Relaxed structures from a DFT study of Ga on As's site at the Ga core of the 90° Shockley partial in GaAs (F-43m)

They can include metastable forms and reference structures, such as a clean host or a free molecule. Learned potentials proposed many of the starting structures, and made any amorphous part.

The defect in the dipole's cell (As287Ga289, charge -1, net moment 1 μB), relaxed in r2SCAN:
576
Lattice="19.6274 -19.6999 0.0151 21.968 19.6999 -0.0305 0 0 16.0337" pbc="T T T"
As 20.451 -16.829 0.03
Ga 22.74 -15.997 0.03
As 15.684 -13.548 0.023
As 22.628 -13.541 0.017
Ga 18.003 -12.72 0.022
Ga 24.904 -12.673 0.006
As 10.986 -10.268 0.029
As 17.971 -10.259 0.011
Ga 13.321 -9.436 0.006
Ga 20.288 -9.438 0.006
Ga 29.486 -6.217 0.005
Ga 8.641 -6.08 0.027
As 36.218 -3.76 0.009
As 8.628 -3.614 0.036
Ga 3.847 -2.865 0.032
As 38.213 -0.435 -0.013
Ga 1.152 0.415 0.044
Ga 35.881 0.351 -0.011
Ga 13.544 0.512 0.005
As 35.446 2.81 0.017
As 7.639 2.941 0.009
Ga 37.755 3.692 0.008
As 16.665 6.141 -0.011
As 30.602 6.096 0.027
As 23.575 6.163 -0.01
Ga 32.944 6.942 0.011
Ga 18.967 6.968 -0.014
Ga 25.911 6.978 -0.003
As 19.011 9.423 -0.005
As 25.957 9.442 -0.001
Ga 14.435 10.227 0.015
Ga 21.313 10.258 -0.009
Ga 28.287 10.271 0.013
As 21.289 12.715 -0.007
As 28.285 12.742 0.003
Ga 16.684 13.499 -0.004
Ga 23.596 13.543 -0.006
As 23.503 16 -0.008
Ga 18.849 16.807 -0.006
As 3.505 -0.413 0.108
Ga 30.592 3.608 0.071
As 14.405 12.662 0.056
Ga 31.809 -3.005 0.157
Ga 8.263 0.538 0.157
As 32.289 -0.655 0.557
Ga 10.965 0.649 1.686
As 12.268 -3.661 1.909
As 28.746 -0.475 1.938
As 34.687 -0.521 1.917
As 14.954 -0.382 1.907
Ga 24.305 0.425 1.916
As 16.992 -16.829 2.03
Ga 19.293 -15.995 2.032
As 19.177 -13.541 2.022
As 26.046 -13.479 2.002
Ga 14.475 -12.764 2.029
Ga 21.479 -12.718 2.019
As 14.472 -10.282 2.018
As 21.44 -10.262 2.008
As 28.307 -10.232 1.985
Ga 30.621 -9.488 1.993
Ga 9.82 -9.405 2.037
Ga 16.803 -9.445 2.018
Ga 23.738 -9.429 2.006
As 30.613 -7.065 1.995
As 16.842 -6.976 2.013
As 23.764 -6.978 1.998
As 9.838 -6.917 2.029
Ga 19.176 -6.157 2.004
Ga 26.067 -6.168 1.991
Ga 12.198 -6.116 1.979
As 5.073 -3.655 2.04
As 19.296 -3.696 2
As 26.154 -3.715 1.985
Ga 21.631 -2.861 1.986
Ga 28.459 -2.932 1.991
Ga 35.114 -2.918 2.024
Ga 14.647 -2.835 1.972
As 21.943 -0.411 1.964
Ga 17.316 0.404 1.952
Ga 39.304 0.416 1.997
As 4.259 2.875 2.019
As 17.658 2.853 1.977
As 24.622 2.871 1.972
As 10.892 3.061 1.968
Ga 34.175 3.544 2.028
Ga 19.977 3.689 1.978
Ga 27.003 3.662 1.984
Ga 6.498 3.787 1.995
Ga 13.199 3.79 1.97
As 20.106 6.147 1.989
As 27.084 6.133 1.993
As 34.106 6.052 2.008
As 13.253 6.219 1.99
Ga 29.437 6.933 2.037
Ga 8.7 7.042 1.951
Ga 15.557 6.979 1.995
Ga 22.421 6.984 1.991
As 15.577 9.418 2.012
As 22.472 9.444 1.997
As 29.465 9.421 2.017
Ga 17.867 10.245 1.999
Ga 24.791 10.274 1.999
As 17.835 12.694 2.001
As 24.78 12.737 2
Ga 20.123 13.526 1.997
Ga 27.104 13.579 2.005
As 20.021 15.977 1.991
Ga 22.304 16.813 1.991
As 21.998 19.27 2
Ga 32.894 -6.254 2.096
Ga 7.407 -2.778 2.051
Ga 4.727 0.432 2.077
As 31.715 2.746 2.114
As 32.865 -3.828 2.181
As 7.146 -0.308 2.203
Ga 31.022 0.362 2.351
As 11.687 -0.393 3.783
Ga 11.166 -2.814 3.929
Ga 27.625 0.401 3.896
Ga 35.844 0.397 3.895
As 20.451 -16.83 4.035
Ga 22.74 -15.998 4.039
As 15.691 -13.552 4.028
As 22.624 -13.545 4.024
Ga 18.008 -12.724 4.024
Ga 24.908 -12.706 4.022
As 10.985 -10.279 4.034
As 17.978 -10.265 4.016
As 24.865 -10.262 4.01
Ga 27.159 -9.459 3.995
Ga 13.316 -9.424 4.023
Ga 20.293 -9.442 4.012
As 20.328 -6.985 4.003
As 27.159 -7.029 3.995
As 13.341 -6.944 4.009
Ga 29.471 -6.319 3.995
Ga 22.637 -6.15 3.999
Ga 15.683 -6.121 4.013
Ga 8.68 -6.024 4.037
As 29.468 -3.908 3.978
As 36.25 -3.752 4.021
As 22.751 -3.696 3.988
As 15.775 -3.649 4.011
As 8.695 -3.517 4.049
Ga 3.814 -2.875 4.028
Ga 18.145 -2.855 3.998
Ga 25.064 -2.872 3.984
As 3.496 -0.417 4.027
As 18.417 -0.403 3.995
As 25.322 -0.42 3.96
As 38.203 -0.431 3.994
Ga 1.167 0.416 4.011
Ga 14.007 0.41 3.998
Ga 20.792 0.42 3.972
As 28.143 2.823 4.011
As 35.446 2.84 4.022
As 14.263 2.874 3.963
As 21.12 2.868 3.977
As 7.555 3.012 4.029
Ga 16.563 3.686 3.988
Ga 23.462 3.699 3.975
Ga 37.767 3.692 4
Ga 9.807 3.882 4.005
As 16.669 6.141 3.999
As 23.582 6.161 3.988
As 9.827 6.295 3.969
Ga 32.945 6.928 4.014
Ga 12.134 7.027 3.995
Ga 18.97 6.965 3.995
Ga 25.918 6.982 3.992
As 19.01 9.418 3.998
As 12.133 9.453 3.998
As 25.968 9.452 3.999
Ga 14.441 10.214 4.022
Ga 21.31 10.253 4.001
Ga 28.302 10.291 4.012
As 21.282 12.708 4.001
As 28.311 12.775 4.008
Ga 16.696 13.503 4.012
Ga 23.586 13.534 4.001
As 23.482 15.988 3.998
Ga 18.878 16.816 3.999
Ga 30.58 3.588 4.109
As 30.598 6.08 4.066
As 14.427 12.642 4.056
Ga 31.687 -3.032 4.191
Ga 8.061 0.622 4.347
As 31.179 -0.63 4.702
Ga 10.262 0.62 5.444
As 28.87 -0.612 5.736
As 34.845 -0.465 5.932
As 10.927 2.948 5.934
As 16.981 -16.835 6.04
Ga 19.285 -16.002 6.041
As 19.172 -13.546 6.032
As 26.038 -13.491 6.041
Ga 14.519 -12.724 6.033
Ga 21.475 -12.723 6.03
As 14.496 -10.26 6.02
As 21.437 -10.266 6.018
As 28.304 -10.226 6.006
Ga 30.614 -9.469 6.02
Ga 9.822 -9.409 6.037
Ga 16.822 -9.434 6.017
Ga 23.733 -9.432 6.011
As 16.859 -6.972 6.003
As 23.758 -6.983 6.005
As 30.612 -7.04 6.022
As 9.833 -6.918 6.04
Ga 19.187 -6.154 6.003
Ga 26.061 -6.185 5.999
Ga 12.181 -6.077 6.017
As 5.01 -3.706 6.033
As 19.309 -3.696 5.988
As 26.132 -3.741 5.994
As 12.23 -3.587 6.018
Ga 28.437 -3.012 5.962
Ga 21.639 -2.86 5.99
Ga 35.103 -2.928 6.013
Ga 7.314 -2.822 6.039
Ga 14.636 -2.795 6.038
As 21.931 -0.41 5.972
Ga 17.295 0.415 6.034
Ga 24.257 0.441 5.968
Ga 39.341 0.416 5.984
As 4.227 2.874 6.041
As 17.68 2.861 5.993
As 24.599 2.883 5.989
Ga 13.218 3.731 5.978
Ga 19.997 3.689 5.987
Ga 26.966 3.695 5.983
Ga 34.255 3.679 6.041
As 20.114 6.148 5.997
As 34.16 6.142 6.021
As 13.252 6.176 5.984
As 27.07 6.156 6.005
Ga 8.692 7.043 5.988
Ga 15.551 6.97 6.006
Ga 22.427 6.976 5.995
Ga 29.421 6.96 6.04
As 15.575 9.412 6.024
As 22.468 9.434 6.003
As 29.458 9.439 6.023
Ga 17.871 10.232 6.004
Ga 24.785 10.253 6.005
As 17.847 12.677 6.005
As 24.758 12.712 6.006
Ga 20.13 13.529 6.008
Ga 27.075 13.54 6.007
As 20.032 15.982 6.006
Ga 22.316 16.82 6.009
As 22.054 19.282 6.01
Ga 32.91 -6.271 6.073
As 32.882 -3.839 6.136
As 6.749 -0.411 6.138
As 14.904 -0.338 6.142
Ga 4.475 0.41 6.091
As 31.921 2.812 6.132
Ga 6.481 3.767 6.053
Ga 32.594 0.428 6.4
As 10.17 -0.409 7.691
Ga 10.824 -2.797 7.93
As 25.471 -0.41 7.909
Ga 27.873 0.418 7.857
Ga 35.954 0.376 7.915
As 15.692 -13.552 8.04
As 22.625 -13.537 8.037
Ga 18.01 -12.722 8.038
Ga 24.9 -12.667 8.029
As 10.984 -10.264 8.046
As 17.978 -10.261 8.025
As 24.877 -10.223 8.018
Ga 13.32 -9.435 8.021
Ga 20.293 -9.437 8.022
Ga 27.176 -9.407 8.005
As 13.362 -6.961 7.996
As 20.328 -6.977 8.012
As 27.201 -6.965 8.007
Ga 29.511 -6.188 8.019
Ga 8.603 -6.128 8.046
Ga 15.707 -6.15 8.008
Ga 22.641 -6.144 8.008
As 36.243 -3.786 8.008
As 15.831 -3.692 7.992
As 22.759 -3.684 7.997
As 29.57 -3.733 8.007
Ga 18.185 -2.872 7.997
Ga 25.077 -2.853 7.989
As 18.516 -0.425 7.979
As 38.266 -0.435 8.003
Ga 20.832 0.424 7.975
As 35.458 2.816 8.034
As 7.627 2.882 8.022
As 21.127 2.873 7.996
As 28.176 2.856 7.965
As 14.357 3.006 7.998
Ga 23.46 3.709 7.995
Ga 37.773 3.692 8.024
Ga 9.864 3.79 7.953
Ga 16.636 3.758 7.999
As 30.601 6.097 8.04
As 9.833 6.224 7.97
As 16.708 6.193 8.009
As 23.576 6.163 8.005
Ga 32.942 6.946 8.022
Ga 12.133 6.993 7.988
Ga 19.001 6.999 8.005
Ga 25.909 6.973 8.012
As 12.135 9.422 7.994
As 19.024 9.444 8.013
As 25.948 9.434 8.015
Ga 14.433 10.216 8.029
Ga 21.324 10.265 8.01
Ga 28.277 10.254 8.029
As 21.291 12.718 8.015
As 28.253 12.718 8.02
Ga 16.699 13.475 8.006
Ga 23.595 13.539 8.016
As 23.492 15.992 8.017
Ga 18.87 16.8 8.011
As 20.439 -16.832 8.053
Ga 22.722 -15.995 8.053
As 8.512 -3.671 8.054
Ga 3.828 -2.874 8.057
As 3.479 -0.422 8.143
Ga 1.149 0.412 8.087
Ga 7.892 0.397 8.125
Ga 30.592 3.609 8.079
As 14.412 12.653 8.068
Ga 31.887 -3.01 8.199
Ga 13.87 0.623 8.231
As 32.447 -0.623 8.697
Ga 11.648 0.614 9.3
As 34.721 -0.611 9.785
As 12.252 -3.584 9.877
As 28.763 -0.467 9.925
Ga 24.309 0.431 9.93
As 10.967 2.935 9.922
As 19.177 -13.541 10.044
As 26.043 -13.497 10.013
Ga 14.478 -12.768 10.04
Ga 21.479 -12.717 10.04
As 14.477 -10.289 10.025
As 21.442 -10.26 10.027
As 28.301 -10.233 9.998
Ga 30.615 -9.494 10.006
Ga 16.807 -9.449 10.029
Ga 23.739 -9.422 10.023
As 30.609 -7.07 10.01
As 16.85 -6.981 10.021
As 23.767 -6.97 10.013
As 9.838 -6.908 10.043
Ga 19.18 -6.158 10.016
Ga 26.07 -6.156 10.007
Ga 12.189 -6.068 9.964
As 19.307 -3.696 10.01
As 26.16 -3.702 9.996
Ga 35.115 -3.029 10.027
Ga 21.638 -2.855 9.998
Ga 28.468 -2.924 10.005
Ga 14.687 -2.818 9.975
As 15.205 -0.403 10.01
As 21.953 -0.406 9.977
Ga 17.488 0.411 10.01
Ga 39.304 0.42 10.035
As 4.242 2.868 10.037
As 17.706 2.87 10.003
As 24.622 2.876 9.991
Ga 34.161 3.559 10.031
Ga 20.007 3.702 10.006
Ga 27.003 3.665 10.001
Ga 6.489 3.76 9.995
Ga 13.208 3.823 9.978
As 27.084 6.136 10.011
As 34.103 6.061 10.019
As 13.269 6.243 10.007
As 20.123 6.158 10.01
Ga 8.693 7.04 9.96
Ga 15.572 6.992 10.014
Ga 22.432 6.989 10.012
As 15.584 9.427 10.03
As 22.475 9.446 10.017
As 29.466 9.427 10.033
Ga 17.874 10.251 10.02
Ga 24.792 10.27 10.021
As 17.839 12.697 10.026
As 24.773 12.73 10.023
Ga 20.128 13.528 10.021
Ga 27.093 13.564 10.032
As 20.023 15.98 10.02
Ga 22.308 16.816 10.023
As 16.996 -16.828 10.055
Ga 19.298 -15.995 10.059
Ga 9.823 -9.399 10.054
Ga 32.898 -6.298 10.115
As 5.046 -3.675 10.066
Ga 7.366 -2.801 10.11
Ga 4.672 0.42 10.128
As 31.703 2.766 10.134
Ga 29.436 6.939 10.051
As 22.005 19.274 10.055
As 32.861 -3.872 10.226
As 7.043 -0.347 10.271
Ga 31.022 0.386 10.402
As 11.761 -0.358 11.593
Ga 11.223 -2.755 11.946
Ga 27.638 0.398 11.903
Ga 9.838 3.838 11.93
As 9.837 6.265 11.948
As 15.681 -13.557 12.044
As 22.626 -13.548 12.045
Ga 18.002 -12.728 12.043
Ga 24.91 -12.711 12.031
As 10.986 -10.275 12.05
As 17.974 -10.268 12.033
As 24.864 -10.266 12.023
Ga 27.156 -9.46 12.009
Ga 13.316 -9.421 12.018
Ga 20.289 -9.443 12.029
As 20.325 -6.985 12.019
As 27.154 -7.03 12.01
As 13.345 -6.943 11.984
Ga 29.467 -6.326 12.013
Ga 15.69 -6.132 12.02
Ga 22.635 -6.148 12.015
As 29.456 -3.914 11.993
As 15.795 -3.666 12.012
As 22.749 -3.693 12.004
Ga 18.164 -2.86 12.011
Ga 25.063 -2.867 11.997
As 25.328 -0.415 11.973
As 38.09 -0.434 11.969
Ga 14.052 0.382 11.994
Ga 20.852 0.421 12.017
Ga 35.697 0.401 11.954
As 28.141 2.824 12.027
As 35.419 2.847 12.026
As 14.272 2.866 11.962
As 21.133 2.873 12.01
As 7.573 2.997 12.017
Ga 16.562 3.686 11.998
Ga 23.471 3.703 12.003
Ga 37.76 3.685 12.016
As 16.677 6.142 12.015
As 23.589 6.165 12.012
Ga 32.943 6.932 12.032
Ga 12.131 7.034 12.002
Ga 18.975 6.969 12.012
Ga 25.924 6.985 12.015
As 19.013 9.423 12.021
As 12.13 9.457 12.012
As 25.974 9.456 12.02
Ga 14.442 10.203 12.042
Ga 21.313 10.257 12.021
Ga 28.308 10.299 12.031
As 21.285 12.713 12.025
As 28.324 12.784 12.027
Ga 16.691 13.496 12.037
Ga 23.591 13.538 12.026
As 23.489 15.994 12.027
Ga 18.857 16.815 12.016
As 20.458 -16.831 12.063
Ga 22.748 -16.002 12.064
Ga 8.693 -6.005 12.057
As 36.234 -3.756 12.062
As 8.732 -3.498 12.068
Ga 3.825 -2.872 12.068
As 3.531 -0.412 12.121
As 18.507 -0.414 12.056
Ga 1.186 0.415 12.073
Ga 30.568 3.61 12.131
As 30.593 6.095 12.082
As 14.426 12.628 12.082
Ga 31.672 -3.042 12.222
Ga 8.132 0.614 12.321
As 31.14 -0.637 12.694
Ga 10.372 0.615 13.326
As 28.851 -0.629 13.755
As 10.915 2.977 13.902
As 26.05 -13.486 14.048
Ga 14.512 -12.719 14.049
Ga 21.471 -12.726 14.046
As 14.489 -10.253 14.029
As 21.431 -10.269 14.036
As 28.307 -10.238 14.012
Ga 30.612 -9.472 14.035
Ga 16.817 -9.434 14.034
Ga 23.729 -9.439 14.025
As 16.854 -6.974 14.021
As 23.75 -6.989 14.02
As 30.602 -7.048 14.041
Ga 19.184 -6.156 14.022
Ga 26.053 -6.194 14.016
Ga 12.204 -6.101 14.002
As 19.307 -3.7 14.012
As 26.114 -3.749 14.008
As 12.267 -3.643 14.01
Ga 28.417 -3.031 13.981
Ga 21.64 -2.863 14.013
Ga 35.065 -2.919 14.05
Ga 14.64 -2.838 14.03
As 34.755 -0.462 14.001
As 21.955 -0.415 14.02
Ga 17.307 0.409 14.049
Ga 24.28 0.437 14.001
Ga 39.256 0.411 13.991
As 17.659 2.856 14.013
As 24.606 2.882 14.014
Ga 13.195 3.747 13.954
Ga 19.983 3.687 14.011
Ga 26.97 3.693 14.008
Ga 6.511 3.777 14.038
As 20.109 6.146 14.017
As 34.156 6.139 14.036
As 13.254 6.189 13.989
As 27.074 6.155 14.025
Ga 8.708 7.03 13.974
Ga 15.551 6.971 14.018
Ga 22.426 6.978 14.016
As 15.577 9.412 14.045
As 22.473 9.438 14.022
As 29.462 9.444 14.043
Ga 17.869 10.237 14.025
Ga 24.793 10.264 14.024
As 17.841 12.684 14.034
As 24.778 12.726 14.025
Ga 20.123 13.535 14.026
Ga 27.099 13.564 14.029
As 20.02 15.991 14.024
Ga 22.306 16.825 14.027
As 21.996 19.283 14.02
As 16.97 -16.832 14.056
Ga 19.282 -16.005 14.059
As 19.166 -13.548 14.051
Ga 9.824 -9.403 14.055
As 9.847 -6.913 14.054
Ga 32.899 -6.279 14.092
As 5.063 -3.675 14.056
Ga 7.39 -2.794 14.082
As 14.92 -0.381 14.124
As 31.898 2.829 14.14
As 4.263 2.873 14.058
Ga 34.236 3.675 14.067
Ga 29.422 6.966 14.064
As 32.856 -3.855 14.161
Ga 4.624 0.42 14.157
As 6.964 -0.361 14.255
Ga 32.47 0.432 14.419
Ga 10.916 -0.367 15.519
As 25.485 -0.419 15.938
Ga 27.887 0.41 15.891
Ga 9.866 3.839 15.931
As 24.872 -10.233 16.032
Ga 27.173 -9.432 16.017
As 13.359 -6.968 16.013
As 20.322 -6.979 16.032
As 27.184 -6.993 16.022
Ga 15.701 -6.152 16.031
Ga 22.637 -6.151 16.027
As 29.521 -3.778 16.023
As 15.817 -3.695 16.019
As 22.755 -3.691 16.019
Ga 18.17 -2.879 16.019
Ga 25.075 -2.86 16.012
Ga 11.007 -2.74 15.988
As 18.479 -0.43 16.016
Ga 20.81 0.419 16.006
As 14.225 2.906 15.992
As 21.117 2.867 16.014
As 28.181 2.85 15.986
Ga 16.541 3.686 16.012
Ga 23.455 3.707 16.015
As 9.846 6.26 15.979
Ga 12.148 7.004 15.998
As 12.14 9.431 16.012
